Relaxed structures: ZrSi2 on AlGaAs2(001)

The contact is strained to fit the semiconductor's face, in one or more orientations, and the learned potential PET-MAD chose the terminations. DFT then relaxed each cell, with the semiconductor's middle held.

A periodic cell with two interfaces (Al16As37Ga16Si31Zr21), relaxed in r2SCAN:
121
Lattice="8.0294 0 0 0 8.0294 0 1.951 -2.8175 38" pbc="T T T"
As 2.007 0 0
As 6.022 0 0
As 2.007 4.015 0
As 6.022 4.015 0
Al 2.007 2.007 1.411
Al 6.022 2.007 1.411
Al 2.007 6.022 1.411
Al 6.022 6.022 1.411
As 4.015 2.007 2.822
As 8.029 2.007 2.822
As 4.015 6.022 2.822
As 8.029 6.022 2.822
Ga 4.015 0 4.245
Ga 8.029 0 4.245
Ga 4.015 4.015 4.245
Ga 8.029 4.015 4.245
As 2.015 4.018 5.631
As 2.018 -0.054 5.687
As 6.013 -0.018 5.68
As 6.013 4.055 5.69
Al 2.003 2.013 6.996
Al 6.036 2.013 7.039
Al 1.983 5.949 7.131
Al 5.981 6.047 7.171
As 8.022 2.036 8.412
As 4.047 1.96 8.523
As 3.978 5.851 8.583
As 8.013 6.043 8.562
Ga 3.674 -0.19 9.949
Zr 1.836 2.076 10.16
Ga 8.194 4.266 10.222
Ga 0.956 -0.511 10.252
Ga 4.16 3.953 10.252
As 6.222 4.342 11.807
As 8.024 1.127 12.007
As 4.781 -0.384 12.083
As 1.549 5.984 12.1
Si 3.167 2.89 12.328
Zr 0.688 3.599 13.076
Zr 7.176 6.791 13.116
Zr 2.395 0.392 13.179
Zr 5.579 1.994 13.152
Zr 3.956 5.28 13.187
Si 8.776 -0.411 15.296
Si 6.377 0.392 15.287
Si 3.967 1.209 15.3
Si 1.551 2.015 15.269
Si 7.177 2.804 15.284
Si 4.771 3.62 15.293
Si 2.338 4.412 15.284
Si 7.968 5.211 15.28
Si 5.575 6.026 15.306
Si 3.163 6.83 15.325
Zr 4.767 -0.397 17.486
Zr 7.977 1.203 17.469
Zr 3.155 2.812 17.46
Zr 6.375 4.411 17.475
Zr 1.548 6.018 17.471
Si 7.174 -1.205 18.335
Si 2.354 0.402 18.333
Si 5.569 2.009 18.337
Si 8.78 3.609 18.341
Si 3.962 5.217 18.332
Si 3.962 1.204 19.846
Si 8.781 -0.402 19.852
Si 7.174 2.806 19.857
Si 2.359 4.415 19.852
Si 5.569 6.017 19.85
Zr 3.165 -1.206 20.72
Zr 6.366 0.397 20.722
Zr 1.559 2.006 20.72
Zr 4.763 3.611 20.721
Zr 7.978 5.218 20.712
Si 7.185 -1.216 22.905
Si 4.77 -0.405 22.908
Si 2.37 0.41 22.904
Si 7.978 1.202 22.886
Si 5.557 1.995 22.905
Si 3.157 2.81 22.907
Si 8.772 3.619 22.905
Si 6.372 4.416 22.894
Si 3.964 5.217 22.904
Si 1.556 6.018 22.893
Zr 8.815 -0.385 25.025
Zr 7.143 2.79 25.025
Zr 3.963 1.203 25.121
Zr 2.346 4.424 25.07
Zr 5.581 6.008 25.07
As 3.208 -1.227 26.069
As 6.474 0.394 26.146
As 1.453 2.009 26.146
As 4.719 3.632 26.071
As 7.978 5.215 26.433
Al 7.679 -0.869 28.014
Al 8.269 3.27 28.014
Al 3.799 -0.155 28.158
Al 4.12 2.554 28.156
As 1.744 -0.678 29.439
As 6.173 3.076 29.439
As 5.778 -0.901 29.511
As 2.14 3.298 29.512
Ga 6.024 1.127 30.919
Ga 1.894 1.27 30.92
Ga 5.951 5.101 30.879
Ga 1.967 5.325 30.88
As 3.959 1.198 32.304
As 3.959 5.212 32.332
As 7.973 5.212 32.305
As 7.973 1.198 32.382
Al 3.958 -0.81 33.744
Al 7.973 -0.81 33.744
Al 3.958 3.205 33.744
Al 7.973 3.205 33.744
As 1.951 -0.81 35.156
As 5.966 -0.81 35.156
As 1.951 3.205 35.156
As 5.966 3.205 35.156
Ga 1.951 1.197 36.578
Ga 5.966 1.197 36.578
Ga 1.951 5.212 36.578
Ga 5.966 5.212 36.578
